Relaxed structures from a DFT study of a Si dangling bond (backed by three N) near the interface of Si3N4 on the polar faces of GaN

They can include metastable forms and reference structures, such as a clean host or a free molecule. Learned potentials proposed many of the starting structures, and made any amorphous part.

A reaction's end (Ga75H23N146OSi50), relaxed in r2SCAN:
295
Lattice="11.4786 0 0 -0.4415 11.4701 0 -0.2932 -0.2245 23.9293" pbc="T T T"
H 7.236 10.279 0.003
N 10.159 1.233 0.425
N 0.037 6.621 0.546
N 9.17 4.41 0.684
N 1.686 0.422 0.842
N 6.988 1.957 0.797
N 3.828 2.694 0.842
N 0.752 3.562 0.828
N 6.122 4.967 0.781
N 3.064 5.768 0.843
N 2.168 8.848 0.837
N 10.538 9.625 0.781
N 4.307 11.075 0.779
N 8.315 7.341 0.952
N 5.253 8.079 0.962
N 7.421 10.389 0.992
Ga 8.735 2.492 1.241
Ga 0.401 1.67 1.349
Ga 9.233 10.966 1.301
Ga 6.533 0.258 1.438
Ga 5.684 3.15 1.42
Ga 10.943 4.87 1.416
Ga 4.752 6.258 1.446
Ga 1.787 7.019 1.368
Ga 10.145 7.835 1.36
Ga 0.836 10.173 1.382
Ga 3.373 0.88 1.46
Ga 2.577 4.077 1.458
Ga 7.835 5.545 1.479
Ga 3.91 9.338 1.516
Ga 7 8.608 1.566
N 0.355 1.735 3.329
N 8.795 2.499 3.263
N 10.964 4.826 3.337
N 10.109 7.84 3.319
N 9.219 10.933 3.287
N 6.534 0.187 3.395
N 3.473 0.938 3.408
N 5.65 3.25 3.374
N 2.568 3.998 3.4
N 7.869 5.54 3.393
N 4.809 6.304 3.406
N 1.696 7.08 3.351
N 3.905 9.361 3.431
N 0.813 10.115 3.359
N 7.006 8.605 3.47
Ga 1.679 0.442 3.985
Ga 10.09 1.231 3.984
Ga 7.013 1.985 3.957
Ga 3.895 2.726 4.028
Ga 0.8 3.501 3.993
Ga 9.21 4.258 3.984
Ga 6.098 5.017 4.032
Ga 3.019 5.797 3.997
Ga -0.051 6.594 4.018
Ga 8.353 7.327 4.023
Ga 2.117 8.855 4.026
Ga 10.529 9.643 3.974
Ga 7.458 10.422 4.006
Ga 5.229 8.078 4.062
Ga 4.346 11.153 4.062
N 10.093 1.218 5.95
N 7.008 1.98 5.928
N 0.809 3.504 5.949
N 9.216 4.268 5.934
N 10.528 9.642 5.934
N 1.687 0.451 5.958
N 3.9 2.737 5.977
N 6.114 5.024 5.97
N 3.02 5.798 5.955
N -0.065 6.576 5.963
N 8.344 7.337 5.962
N 5.227 8.089 5.995
N 2.128 8.868 5.973
N 7.455 10.409 5.957
N 4.344 11.155 6.003
Ga 6.561 0.203 6.6
Ga 3.444 0.959 6.622
Ga 0.379 1.725 6.621
Ga 8.763 2.485 6.584
Ga 5.673 3.235 6.594
Ga 2.575 4.015 6.603
Ga 10.981 4.781 6.59
Ga 7.885 5.546 6.566
Ga 4.784 6.293 6.603
Ga 1.711 7.08 6.598
Ga 10.104 7.873 6.601
Ga 7.005 8.62 6.578
Ga 3.894 9.365 6.612
Ga 0.807 10.146 6.621
Ga 9.216 10.906 6.609
N 8.761 2.492 8.536
N 5.668 3.231 8.543
N 10.995 4.785 8.541
N 7.882 5.56 8.501
N 4.79 6.284 8.548
N 1.719 7.084 8.537
N 10.112 7.9 8.55
N 6.999 8.623 8.52
N 6.549 0.19 8.56
N 3.446 0.962 8.576
N 0.39 1.723 8.594
N 2.578 4.013 8.559
N 3.893 9.352 8.551
N 0.818 10.144 8.591
N 9.216 10.905 8.568
Ga 9.207 4.296 9.127
Ga -0.052 6.596 9.138
Ga 8.337 7.35 9.12
Ga 5.236 8.078 9.14
Ga 10.088 1.223 9.194
Ga 6.995 1.974 9.188
Ga 3.899 2.745 9.217
Ga 0.834 3.509 9.242
Ga 6.13 5.012 9.157
Ga 3.015 5.795 9.199
Ga 2.136 8.855 9.222
Ga 7.446 10.393 9.187
Ga 4.319 11.137 9.175
Ga 1.707 0.438 9.283
Ga 10.547 9.676 9.283
N 9.202 4.337 11.05
N 8.348 7.373 11.034
N 10.066 1.239 11.133
N 6.145 4.981 11.107
N 3.009 5.797 11.143
N -0.055 6.63 11.056
N 5.25 8.043 11.075
N 4.279 11.09 11.11
N 6.997 1.958 11.154
N 3.899 2.752 11.17
N 0.831 3.523 11.238
N 2.15 8.829 11.178
N 7.433 10.391 11.154
N 1.719 0.424 11.265
N 10.557 9.739 11.315
Ga 6.479 0.152 11.711
Ga 8.777 2.562 11.695
Ga 10.964 4.864 11.652
Ga 7.875 5.619 11.714
Ga 4.801 6.248 11.703
Ga 10.096 7.894 11.729
Ga 7.002 8.584 11.701
Ga 3.936 9.279 11.75
Ga 5.671 3.214 11.773
Ga 1.68 7.046 11.814
Ga 3.492 0.96 11.863
Ga 0.353 1.708 11.852
Ga 2.608 4.048 11.921
Ga 9.13 10.997 11.867
Ga 0.933 10.099 12.008
H 3.76 1.113 13.442
H 0.204 1.519 13.389
N 6.108 -0.008 13.542
N 8.951 2.948 13.546
N 10.8 5.195 13.584
N 8.088 5.772 13.63
N 5.019 6.097 13.598
N 10.005 7.815 13.625
N 6.99 8.277 13.59
N 1.41 7.119 13.736
N 4.066 8.675 13.741
N 2.958 4.268 13.793
N 9.032 -0.012 13.926
N 5.586 3.13 13.861
H -0.008 4.531 14.002
N 1.574 9.805 13.953
H 6.559 3.379 14.081
Si 9.156 4.569 14.08
Si 8.409 7.415 14.145
H 4.27 9.613 14.124
Si 5.503 7.604 14.193
Si -0.21 6.832 14.26
H 0.449 2.657 14.447
Si 4.563 4.643 14.352
Si 2.391 8.327 14.478
H 9.33 10.961 14.476
Si 5.606 1.324 14.571
Si 6.966 11.168 14.61
Si 8.842 1.709 14.705
N 0.557 3.393 15.151
Si 0.903 10.591 15.243
N 7.263 1.368 15.272
Si 2.183 3.896 15.261
N 1.53 0.799 15.487
N 9.209 4.323 15.747
N 10.678 10.641 15.669
N 3.377 2.73 15.84
N 4.664 0.452 15.897
N 10.103 1.83 15.9
N 5.702 7.641 15.904
N 8.479 7.854 15.85
N 6.595 10.168 15.918
N -0.376 6.783 16.01
N 4.718 4.825 16.083
Si 10.618 3.453 16.172
N 2.811 8.031 16.167
Si -0.092 0.803 16.267
Si 3.028 1.167 16.266
H 9.049 5.113 16.359
N 1.964 5.245 16.387
Si 7.048 8.584 16.431
Si 9.818 7.583 16.892
Si 4.383 7.917 16.901
N 1.298 10.025 16.887
Si 5.278 10.859 16.913
Si 4.547 3.333 16.974
H 6.438 2.061 17.067
Si 0.515 5.742 17.142
Si 3.455 5.383 17.199
Si -0.355 10.198 17.291
N 4.255 9.57 17.521
N 11.08 4.203 17.612
Si 2.518 9.16 17.594
N 5.707 2.361 17.718
N 2.593 1.337 17.912
H 6.819 6.066 17.875
N 10.317 8.914 17.932
N -0.131 0.32 17.992
N 9.413 6.426 18.079
N 4.069 6.686 18.101
N 7.107 8.772 18.139
N 6.857 0.121 18.163
N 3.498 3.988 18.189
H 2.046 0.596 18.323
N 0.632 6.731 18.578
H 8.713 2.146 18.698
Si 7.949 6.011 18.817
Si 2.686 2.711 18.924
Si 7.387 10.367 18.861
N 9.643 2.208 19.105
Si 10.062 3.886 19.051
Si 5.915 1.275 19.152
N 2.112 8.84 19.329
Si 10.368 0.689 19.402
N 8.363 4.444 19.368
Si 10.593 6.496 19.354
N 8.993 10.676 19.479
Si 10.127 9.298 19.64
Si 6.523 8.14 19.7
Si 4.298 6.274 19.831
N 4.993 -0.086 19.949
Si 1.621 7.259 19.939
N 1.33 3.016 19.971
N 3.853 2.256 20.078
N 5.427 4.87 20.141
N 10.945 4.967 20.073
N 4.915 7.934 20.232
N 2.583 5.855 20.286
N 7.531 6.9 20.261
N 9.951 7.758 20.292
N 6.662 9.764 20.306
N 6.433 2.471 20.379
Si 7.09 4.071 20.439
N 2.149 0.305 20.5
Si 1.141 4.643 20.608
N -0.016 9.887 20.599
Si 1.73 10.049 20.581
Si 4.91 3.327 20.746
Si 3.784 0.709 20.789
Si 4.809 9.727 20.795
Si 1.134 1.582 21.048
N 10.988 0.947 21.123
H -0.379 10.691 21.126
Si 8.752 7.435 21.457
H 0.187 8.23 21.531
N 0.726 7.364 21.572
N 3.159 9.846 21.668
Si 7.316 10.16 21.881
N 8.351 0.358 22.097
N 7.285 4.41 22.194
N 8.402 8.905 22.238
N 0.782 4.823 22.32
H 7.534 0.91 22.38
N 4.512 3.52 22.407
N 9.545 6.055 22.368
N 5.565 10.155 22.391
N 4.051 0.888 22.472
Si 9.796 1.288 22.478
N 1.654 2.278 22.542
N 10.088 3.062 22.509
O 4.822 6.062 22.628
Si -0.154 6.236 22.65
H 6.159 7.297 22.554
H 6.693 7.774 22.737
Si 8.929 4.436 22.842
H 3.876 5.862 22.758
Si 0.365 3.35 23.035
Si 5.679 4.673 22.974
Si 4.067 10.792 22.955
Si 3.403 2.342 23.054
H 1.94 8.626 23.745
H 10.147 9.378 23.688
H 7.989 7.191 23.868
H 4.984 7.854 23.872

A reaction's end (Ga75H23N146OSi50), relaxed in r2SCAN:
295
Lattice="11.4786 0 0 -0.4415 11.4701 0 -0.2932 -0.2245 23.9293" pbc="T T T"
H 7.259 10.284 0.02
N 10.167 1.236 0.442
N 0.046 6.634 0.539
N 9.194 4.405 0.685
N 1.69 0.435 0.841
N 6.998 1.963 0.798
N 3.846 2.711 0.84
N 0.774 3.572 0.833
N 6.142 4.974 0.777
N 10.545 9.64 0.786
N 4.305 11.081 0.777
N 3.07 5.768 0.897
N 8.318 7.354 0.93
N 5.285 8.071 0.942
N 2.165 8.863 0.875
N 7.426 10.402 1.009
Ga 8.743 2.498 1.25
Ga 10.144 7.843 1.348
Ga 9.237 10.976 1.315
Ga 6.533 0.267 1.441
Ga 0.409 1.683 1.356
Ga 5.699 3.167 1.413
Ga 10.959 4.876 1.418
Ga 1.786 7.034 1.394
Ga 0.843 10.191 1.401
Ga 3.38 0.896 1.452
Ga 2.59 4.069 1.478
Ga 7.857 5.56 1.464
Ga 4.777 6.26 1.458
Ga 3.93 9.329 1.505
Ga 7.012 8.613 1.564
N 0.361 1.744 3.335
N 8.802 2.506 3.269
N 10.974 4.834 3.339
N 10.114 7.848 3.311
N 9.225 10.94 3.296
N 6.538 0.195 3.397
N 3.479 0.948 3.404
N 5.659 3.258 3.373
N 2.576 4 3.416
N 7.882 5.55 3.384
N 4.82 6.31 3.412
N 1.699 7.087 3.366
N 3.916 9.365 3.426
N 0.818 10.127 3.372
N 7.012 8.613 3.47
Ga 1.686 0.455 3.991
Ga 10.097 1.238 3.99
Ga 7.018 1.993 3.959
Ga 3.908 2.731 4.033
Ga 0.806 3.509 4.002
Ga 9.217 4.267 3.983
Ga 6.113 5.023 4.031
Ga 3.028 5.802 4
Ga -0.049 6.602 4.022
Ga 8.359 7.336 4.02
Ga 2.127 8.866 4.028
Ga 10.534 9.649 3.979
Ga 7.462 10.429 4.007
Ga 5.238 8.086 4.065
Ga 4.35 11.159 4.059
N 7.012 1.988 5.93
N 9.22 4.276 5.934
N 10.531 9.649 5.938
N 1.691 0.461 5.963
N 10.097 1.225 5.955
N 3.906 2.744 5.982
N 0.812 3.512 5.956
N 6.121 5.032 5.969
N 3.025 5.805 5.958
N -0.063 6.584 5.966
N 8.348 7.345 5.96
N 5.231 8.097 5.997
N 2.132 8.877 5.975
N 7.458 10.417 5.959
N 4.347 11.162 6.002
Ga 6.564 0.21 6.6
Ga 3.449 0.967 6.625
Ga 0.382 1.733 6.626
Ga 8.767 2.493 6.585
Ga 5.678 3.243 6.595
Ga 2.58 4.023 6.605
Ga 10.983 4.79 6.593
Ga 7.89 5.554 6.566
Ga 4.789 6.3 6.604
Ga 1.715 7.088 6.598
Ga 10.107 7.88 6.604
Ga 7.009 8.627 6.578
Ga 3.898 9.373 6.613
Ga 0.811 10.154 6.622
Ga 9.219 10.914 6.61
N 8.761 2.499 8.537
N 5.669 3.239 8.545
N 10.995 4.793 8.544
N 7.883 5.568 8.501
N 4.791 6.291 8.549
N 1.72 7.091 8.538
N 6.999 8.63 8.52
N 6.55 0.197 8.561
N 3.447 0.97 8.578
N 0.391 1.731 8.598
N 2.579 4.02 8.562
N 10.112 7.908 8.552
N 3.894 9.36 8.552
N 0.819 10.153 8.593
N 9.217 10.913 8.569
Ga 9.207 4.303 9.128
Ga -0.052 6.604 9.139
Ga 8.337 7.357 9.12
Ga 5.236 8.086 9.139
Ga 10.088 1.23 9.195
Ga 6.996 1.982 9.188
Ga 3.9 2.753 9.219
Ga 0.835 3.516 9.244
Ga 6.131 5.019 9.157
Ga 3.015 5.803 9.2
Ga 2.136 8.863 9.223
Ga 7.446 10.4 9.187
Ga 4.32 11.144 9.175
Ga 1.709 0.446 9.285
Ga 10.548 9.684 9.284
N 9.199 4.344 11.05
N 8.345 7.381 11.033
N 10.065 1.246 11.134
N 6.142 4.989 11.107
N 3.006 5.805 11.144
N -0.059 6.638 11.056
N 5.246 8.051 11.074
N 4.277 11.098 11.11
N 6.994 1.965 11.155
N 3.897 2.761 11.173
N 0.828 3.53 11.24
N 2.147 8.836 11.178
N 7.431 10.398 11.154
N 1.719 0.433 11.268
N 10.556 9.748 11.314
Ga 6.477 0.159 11.711
Ga 8.775 2.568 11.695
Ga 10.961 4.871 11.651
Ga 7.872 5.627 11.712
Ga 4.798 6.255 11.703
Ga 10.092 7.902 11.726
Ga 6.998 8.591 11.699
Ga 3.933 9.286 11.749
Ga 5.67 3.222 11.775
Ga 1.676 7.054 11.814
Ga 3.492 0.968 11.863
Ga 0.351 1.715 11.854
Ga 2.604 4.056 11.924
Ga 9.128 11.004 11.867
Ga 0.93 10.107 12.008
H 3.774 1.125 13.445
H 0.204 1.523 13.39
N 6.1 -0.007 13.54
N 8.946 2.953 13.546
N 10.791 5.203 13.581
N 8.08 5.779 13.628
N 5.011 6.104 13.598
N 9.995 7.825 13.622
N 6.981 8.284 13.587
N 1.399 7.129 13.736
N 4.058 8.683 13.739
N 2.948 4.278 13.797
N 9.025 -0.006 13.926
N 5.577 3.137 13.861
H -0.016 4.54 14.001
N 1.567 9.817 13.952
H 6.548 3.386 14.087
Si 9.147 4.575 14.076
Si 8.399 7.423 14.141
H 4.262 9.62 14.121
Si 5.494 7.611 14.191
Si -0.222 6.84 14.256
H 0.443 2.662 14.446
Si 4.554 4.651 14.353
Si 2.382 8.337 14.475
H 9.322 10.967 14.477
Si 5.59 1.326 14.564
Si 6.957 11.173 14.609
Si 8.831 1.714 14.704
N 0.547 3.4 15.148
Si 0.891 10.601 15.243
N 7.251 1.372 15.268
Si 2.172 3.904 15.264
N 1.519 0.807 15.499
N 9.196 4.326 15.743
N 10.666 10.646 15.668
N 3.366 2.735 15.841
N 8.467 7.863 15.846
N 4.654 0.455 15.896
N 10.091 1.834 15.904
N 5.694 7.647 15.902
N 6.587 10.173 15.917
N -0.398 6.785 16.002
N 4.706 4.831 16.084
Si 10.606 3.457 16.166
N 2.804 8.04 16.163
Si -0.105 0.806 16.275
Si 3.019 1.174 16.274
H 9.037 5.115 16.355
N 1.95 5.251 16.398
Si 7.038 8.589 16.434
Si 9.799 7.584 16.889
Si 4.375 7.922 16.898
N 1.284 10.028 16.882
Si 5.272 10.863 16.91
Si 4.539 3.337 16.973
H 6.423 2.054 17.051
Si 0.489 5.746 17.135
Si 3.445 5.387 17.206
Si -0.368 10.197 17.289
N 4.248 9.577 17.518
N 11.065 4.207 17.606
Si 2.513 9.171 17.582
N 5.699 2.357 17.709
H 6.79 6.042 17.84
N 2.598 1.347 17.925
N 10.296 8.917 17.931
N -0.144 0.316 17.996
N 9.378 6.434 18.077
N 4.062 6.695 18.099
N 7.096 8.771 18.144
N 6.861 0.12 18.162
N 3.501 3.991 18.193
H 2.051 0.606 18.336
H 8.744 2.131 18.645
N 0.571 6.756 18.557
Si 7.911 5.987 18.791
Si 2.671 2.726 18.935
Si 7.379 10.362 18.872
Si 10.056 3.883 19.045
Si 5.921 1.272 19.14
N 9.642 2.202 19.119
N 8.349 4.423 19.33
N 2.099 8.849 19.312
Si 10.367 0.684 19.416
Si 10.545 6.509 19.357
N 8.984 10.673 19.5
Si 10.11 9.295 19.637
Si 6.506 8.131 19.706
Si 4.273 6.288 19.833
N 4.981 -0.056 19.938
Si 1.585 7.263 19.876
N 1.285 3.026 19.951
N 3.794 2.309 20.142
N 10.921 4.98 20.067
N 5.423 4.909 20.174
N 2.53 5.845 20.2
N 7.496 6.863 20.244
N 4.896 7.942 20.237
N 9.901 7.769 20.314
N 6.648 9.759 20.31
N 6.39 2.474 20.359
Si 7.119 4.027 20.438
N 2.141 0.325 20.497
Si 1.119 4.655 20.589
N -0.025 9.887 20.588
Si 1.719 10.071 20.562
Si 3.777 0.737 20.796
Si 4.89 3.375 20.757
Si 4.787 9.737 20.791
Si 1.133 1.603 21.048
N 10.993 0.935 21.133
H -0.384 10.699 21.108
N 0.716 7.372 21.545
Si 8.692 7.376 21.467
H 0.191 8.248 21.515
N 3.139 9.898 21.646
Si 7.262 10.099 21.912
N 8.369 0.29 22.146
N 7.387 4.264 22.174
H 2.62 7.391 22.234
N 0.787 4.84 22.312
N 8.212 8.753 22.317
N 4.528 3.646 22.423
N 9.548 6.027 22.36
N 5.532 10.152 22.393
H 7.571 0.827 22.506
N 4.083 0.937 22.474
Si 9.812 1.259 22.497
N 1.686 2.307 22.531
N 10.142 3.036 22.519
H 5.615 6.116 22.569
Si -0.168 6.239 22.64
O 3.421 7.097 22.688
Si 8.984 4.388 22.835
Si 3.44 2.405 23.045
Si 0.396 3.358 23.039
Si 5.822 4.716 22.951
Si 4.054 10.821 22.953
H 3.114 6.312 23.198
H 10.187 9.402 23.694
H 7.963 7.28 23.848
H 4.938 7.857 23.848
H 1.958 8.635 23.786

A reaction's end (Ga75H23N146OSi50), relaxed in r2SCAN:
295
Lattice="11.4786 0 0 -0.4415 11.4701 0 -0.2932 -0.2245 23.9293" pbc="T T T"
H 7.234 10.284 0.004
N 10.155 1.239 0.427
N 0.034 6.628 0.547
N 9.167 4.416 0.685
N 1.683 0.428 0.843
N 6.985 1.963 0.798
N 3.825 2.7 0.843
N 0.749 3.569 0.829
N 6.118 4.973 0.782
N 3.061 5.774 0.844
N 2.165 8.854 0.838
N 10.534 9.631 0.782
N 4.304 11.081 0.78
N 8.311 7.347 0.953
N 5.25 8.086 0.963
N 7.418 10.395 0.993
Ga 8.731 2.498 1.242
Ga 0.398 1.676 1.35
Ga 9.23 10.972 1.302
Ga 6.53 0.264 1.438
Ga 5.681 3.156 1.421
Ga 10.94 4.876 1.417
Ga 4.749 6.264 1.448
Ga 1.784 7.026 1.369
Ga 10.142 7.841 1.361
Ga 0.833 10.179 1.382
Ga 3.37 0.886 1.461
Ga 2.574 4.083 1.459
Ga 7.831 5.551 1.48
Ga 3.907 9.344 1.516
Ga 6.997 8.614 1.568
N 0.352 1.741 3.33
N 8.792 2.505 3.264
N 10.961 4.832 3.338
N 10.105 7.846 3.32
N 9.216 10.939 3.288
N 6.531 0.193 3.396
N 3.47 0.945 3.409
N 5.647 3.256 3.375
N 2.565 4.004 3.401
N 7.866 5.547 3.394
N 4.805 6.31 3.408
N 1.692 7.086 3.352
N 3.901 9.367 3.432
N 0.81 10.121 3.36
N 7.003 8.612 3.471
Ga 1.676 0.448 3.986
Ga 10.087 1.237 3.985
Ga 7.01 1.992 3.958
Ga 3.892 2.732 4.029
Ga 0.797 3.508 3.994
Ga 9.207 4.264 3.985
Ga 6.095 5.024 4.034
Ga 3.016 5.803 3.998
Ga -0.054 6.6 4.019
Ga 8.35 7.334 4.024
Ga 2.114 8.861 4.027
Ga 10.526 9.65 3.975
Ga 7.455 10.428 4.007
Ga 5.226 8.084 4.064
Ga 4.343 11.159 4.063
N 7.005 1.987 5.929
N 9.213 4.274 5.935
N 10.525 9.649 5.935
N 1.683 0.457 5.959
N 10.09 1.224 5.951
N 3.897 2.743 5.978
N 0.806 3.51 5.95
N 6.112 5.031 5.971
N 3.017 5.804 5.956
N -0.068 6.582 5.964
N 8.341 7.344 5.963
N 5.224 8.095 5.996
N 2.125 8.875 5.974
N 7.452 10.415 5.958
N 4.341 11.162 6.004
Ga 6.558 0.209 6.601
Ga 3.441 0.966 6.622
Ga 0.376 1.732 6.622
Ga 8.761 2.492 6.585
Ga 5.67 3.241 6.595
Ga 2.572 4.022 6.604
Ga 10.978 4.788 6.591
Ga 7.882 5.552 6.567
Ga 4.781 6.3 6.604
Ga 1.708 7.086 6.599
Ga 10.101 7.879 6.602
Ga 7.002 8.626 6.579
Ga 3.891 9.372 6.613
Ga 0.804 10.152 6.622
Ga 9.213 10.913 6.609
N 8.758 2.498 8.537
N 5.665 3.237 8.544
N 10.992 4.791 8.542
N 7.879 5.567 8.503
N 4.787 6.29 8.549
N 1.716 7.09 8.538
N 6.996 8.629 8.521
N 6.547 0.196 8.561
N 3.443 0.968 8.577
N 0.387 1.729 8.595
N 2.575 4.019 8.56
N 10.109 7.906 8.551
N 3.89 9.358 8.552
N 0.815 10.151 8.592
N 9.214 10.911 8.569
Ga 9.205 4.302 9.128
Ga -0.055 6.602 9.139
Ga 8.334 7.356 9.121
Ga 5.233 8.085 9.141
Ga 10.085 1.229 9.195
Ga 6.992 1.981 9.189
Ga 3.896 2.751 9.218
Ga 0.832 3.515 9.243
Ga 6.127 5.018 9.158
Ga 3.012 5.801 9.2
Ga 2.133 8.861 9.223
Ga 7.443 10.399 9.188
Ga 4.316 11.143 9.176
Ga 1.705 0.445 9.284
Ga 10.545 9.682 9.284
N 8.346 7.38 11.035
N 10.063 1.246 11.134
N 9.199 4.343 11.051
N 6.142 4.987 11.108
N 3.006 5.804 11.144
N -0.058 6.637 11.057
N 5.247 8.05 11.076
N 4.277 11.096 11.111
N 6.994 1.964 11.155
N 3.896 2.759 11.171
N 0.828 3.529 11.239
N 2.147 8.835 11.179
N 7.43 10.397 11.155
N 1.717 0.431 11.266
N 10.555 9.746 11.316
Ga 6.476 0.159 11.712
Ga 8.774 2.568 11.696
Ga 10.961 4.87 11.653
Ga 7.872 5.626 11.715
Ga 4.798 6.255 11.704
Ga 10.093 7.9 11.729
Ga 6.999 8.59 11.702
Ga 5.668 3.22 11.774
Ga 1.677 7.053 11.815
Ga 3.933 9.285 11.751
Ga 3.489 0.966 11.864
Ga 0.35 1.714 11.853
Ga 2.605 4.054 11.922
Ga 9.127 11.003 11.868
Ga 0.93 10.105 12.009
H 3.76 1.121 13.443
H 0.204 1.525 13.39
N 6.104 -0.002 13.543
N 8.947 2.954 13.547
N 10.796 5.201 13.585
N 8.085 5.778 13.631
N 5.016 6.104 13.6
N 10.002 7.822 13.626
N 6.987 8.284 13.591
N 1.407 7.125 13.737
N 4.063 8.681 13.742
N 2.955 4.275 13.794
N 9.029 -0.006 13.927
N 5.582 3.136 13.862
H -0.012 4.537 14.003
N 1.571 9.812 13.954
H 6.555 3.385 14.082
Si 9.152 4.575 14.081
Si 8.406 7.421 14.146
H 4.266 9.619 14.125
Si 5.5 7.61 14.194
Si -0.213 6.838 14.261
H 0.447 2.662 14.449
Si 4.56 4.649 14.353
Si 2.388 8.333 14.479
H 9.327 10.967 14.477
Si 5.602 1.33 14.572
Si 6.962 11.175 14.611
Si 8.838 1.715 14.705
N 0.554 3.399 15.152
Si 0.899 10.598 15.244
N 7.26 1.374 15.272
Si 2.179 3.902 15.261
N 1.527 0.806 15.488
N 9.205 4.33 15.748
N 10.675 10.647 15.67
N 3.374 2.736 15.841
N 4.661 0.458 15.898
N 10.1 1.837 15.901
N 5.699 7.647 15.905
N 8.476 7.861 15.851
N 6.592 10.175 15.919
N -0.379 6.789 16.011
N 4.715 4.831 16.084
Si 10.614 3.459 16.173
N 2.808 8.038 16.168
Si -0.096 0.809 16.268
Si 3.024 1.173 16.267
H 9.046 5.12 16.359
N 1.961 5.252 16.388
Si 7.045 8.591 16.432
Si 9.814 7.589 16.892
Si 4.38 7.923 16.902
N 1.295 10.031 16.888
Si 5.275 10.865 16.914
Si 4.543 3.339 16.975
H 6.434 2.067 17.068
Si 0.511 5.749 17.143
Si 3.452 5.389 17.2
Si -0.358 10.204 17.291
N 4.251 9.576 17.522
N 11.077 4.209 17.613
Si 2.514 9.166 17.595
N 5.704 2.367 17.719
N 2.589 1.344 17.913
H 6.816 6.071 17.876
N 10.314 8.92 17.933
N -0.135 0.327 17.993
N 9.41 6.432 18.08
N 4.066 6.692 18.102
N 7.104 8.779 18.14
N 6.854 0.128 18.164
N 3.495 3.995 18.19
H 2.043 0.603 18.325
N 0.629 6.737 18.58
H 8.711 2.152 18.696
Si 7.946 6.017 18.818
Si 2.683 2.717 18.925
Si 7.384 10.373 18.863
N 9.639 2.214 19.106
Si 10.059 3.892 19.052
Si 5.912 1.281 19.153
N 2.109 8.847 19.33
Si 10.365 0.695 19.403
N 8.36 4.451 19.369
Si 10.59 6.503 19.355
N 8.99 10.682 19.48
Si 10.124 9.304 19.641
Si 6.52 8.146 19.701
Si 4.295 6.28 19.832
Si 1.618 7.265 19.94
N 4.99 -0.079 19.95
N 1.327 3.022 19.971
N 3.849 2.262 20.08
N 5.424 4.876 20.142
N 10.942 4.974 20.074
N 4.911 7.94 20.233
N 2.58 5.861 20.287
N 7.528 6.906 20.262
N 9.948 7.765 20.293
N 6.659 9.77 20.307
N 6.43 2.477 20.38
Si 7.087 4.077 20.44
N 2.146 0.311 20.501
Si 1.137 4.649 20.609
N -0.02 9.894 20.6
Si 1.726 10.055 20.582
Si 4.906 3.333 20.747
Si 3.781 0.715 20.79
Si 4.806 9.734 20.796
Si 1.13 1.589 21.049
N 10.985 0.953 21.124
H -0.382 10.697 21.127
Si 8.749 7.441 21.458
H 0.184 8.236 21.532
N 0.722 7.37 21.573
N 3.156 9.852 21.668
Si 7.312 10.166 21.882
N 8.347 0.364 22.099
N 7.282 4.416 22.195
N 8.398 8.911 22.239
N 0.779 4.83 22.321
H 7.53 0.916 22.381
N 4.51 3.526 22.408
N 9.542 6.062 22.369
N 5.562 10.162 22.392
N 4.047 0.894 22.474
Si 9.793 1.294 22.479
N 1.651 2.284 22.543
N 10.085 3.068 22.51
O 4.819 6.068 22.629
H 6.153 7.305 22.554
Si -0.157 6.243 22.651
H 6.688 7.781 22.737
Si 8.926 4.443 22.843
H 3.873 5.869 22.76
Si 0.362 3.356 23.036
Si 5.676 4.679 22.975
Si 4.064 10.798 22.956
Si 3.4 2.349 23.055
H 1.936 8.632 23.746
H 10.143 9.384 23.689
H 7.984 7.197 23.869
H 4.982 7.861 23.873
